Relaxed structures: Im-3m V(110) on C2/m As2Te3(001)

5 cells of V(110) on 1 of As2Te3(001), with [1-10] along [010]; the film is strained by −1.6% and −4.5% in the plane and +4.5% along its normal. The learned potential PET-MAD placed the film on the substrate, for up to three pairs of terminations. DFT then relaxed up to 6 Å on each side of the interface, with the rest of the substrate held and the rest of the film rigid, and the same atoms of each slab alone.

The interface (12 As, 18 Te and 30 V atoms), relaxed in r2SCAN+rVV10:
60
Lattice="4.0217 0 0 -2.0108 7.3267 0 0 0 56" pbc="T T F"
As 2.025 6.978 7.453
Te 0.003 2.103 8.3
Te 0.014 5.908 8.89
As 2.007 1.299 10.269
Te 2.012 3.805 11.366
Te -0.002 0.297 12.022
As 0 2.824 13.118
Te 0 5.442 14.578
Te 2.011 1.92 15.049
As 2.011 4.353 16.075
As 0 0.545 17.329
Te 0 2.978 18.356
Te 0 6.782 18.827
As 2.011 2.074 20.287
Te 2.011 4.606 21.372
Te 0 1.101 22.022
As 0 3.634 23.108
Te 0 6.252 24.567
Te 2.011 2.729 25.039
As 2.011 5.162 26.065
As 0 1.354 27.319
Te 0 3.788 28.345
Te 2.011 0.265 28.817
As 2.011 2.883 30.277
Te 2.055 5.617 31.419
Te -0.05 2.104 32.088
As -0.01 4.665 32.966
Te 1.135 1.905 35.667
Te 1.643 6.53 35.756
As 2.889 3.981 35.93
V 0.383 3.678 37.88
V 0.225 6.647 37.947
V 0.276 0.765 37.962
V 2.418 2.242 37.98
V 2.318 5.192 38.056
V 0.342 2.254 40.141
V 2.309 0.789 40.161
V 2.38 3.715 40.156
V 0.318 5.174 40.158
V -1.739 6.646 40.166
V 0.301 0.792 42.345
V 2.341 2.259 42.341
V 2.337 5.189 42.34
V 0.341 3.722 42.354
V 0.299 6.655 42.364
V 2.325 0.795 44.567
V 0.314 2.26 44.567
V 2.325 3.726 44.567
V 0.314 5.191 44.567
V -1.697 6.656 44.567
V 0.315 0.793 46.766
V 2.326 2.258 46.766
V 0.315 3.724 46.766
V 2.326 5.189 46.766
V 0.315 6.654 46.766
V 2.326 0.792 48.831
V 0.315 2.257 48.831
V 2.326 3.722 48.831
V 0.315 5.188 48.831
V -1.695 6.653 48.831

The slab of C2/m As2Te3(001) alone (12 As and 18 Te atoms), relaxed in r2SCAN+rVV10:
30
Lattice="4.0217 0 0 -2.0108 7.3267 0 0 0 43.2" pbc="T T F"
As 2.025 6.978 7.358
Te 0.003 2.103 8.205
Te 0.014 5.908 8.795
As 2.007 1.299 10.174
Te 2.012 3.805 11.271
Te -0.002 0.297 11.927
As 0 2.824 13.023
Te 0 5.442 14.483
Te 2.011 1.92 14.954
As 2.011 4.353 15.98
As 0 0.545 17.234
Te 0 2.978 18.261
Te 0 6.782 18.732
As 2.011 2.074 20.192
Te 2.011 4.606 21.277
Te 0 1.101 21.927
As 0 3.634 23.013
Te 0 6.252 24.472
Te 2.011 2.729 24.944
As 2.011 5.162 25.97
As 0 1.354 27.224
Te 0 3.788 28.25
Te 2.011 0.265 28.722
As 2.011 2.883 30.182
Te 2.015 5.393 31.322
Te -0.006 1.888 31.902
As -0.003 4.368 33.038
Te -0.003 7.075 34.332
Te 2.006 3.576 34.991
As 1.999 6.037 35.817

The strained slab of Im-3m V(110) alone (30 V atoms), relaxed in r2SCAN+rVV10:
30
Lattice="4.0217 0 0 -2.0108 7.3267 0 0 0 24" pbc="T T F"
V 0.026 0.862 6.614
V 2.037 2.328 6.614
V 0.027 3.793 6.614
V 2.037 5.259 6.614
V 0.026 6.724 6.614
V 2.037 0.862 8.697
V 0.026 2.328 8.697
V 2.037 3.793 8.697
V 0.027 5.258 8.697
V 2.037 6.724 8.697
V 0.026 0.862 10.874
V 2.037 2.328 10.874
V 0.026 3.793 10.874
V 2.037 5.258 10.874
V 0.026 6.724 10.874
V 2.037 0.862 13.092
V 0.026 2.327 13.092
V 2.037 3.792 13.092
V 0.026 5.258 13.092
V 2.037 6.723 13.092
V 0.027 0.86 15.291
V 2.038 2.325 15.291
V 0.027 3.79 15.291
V 2.038 5.256 15.291
V 0.027 6.721 15.291
V 2.038 0.858 17.356
V 0.028 2.324 17.356
V 2.038 3.789 17.356
V 0.028 5.254 17.356
V 2.038 6.72 17.356
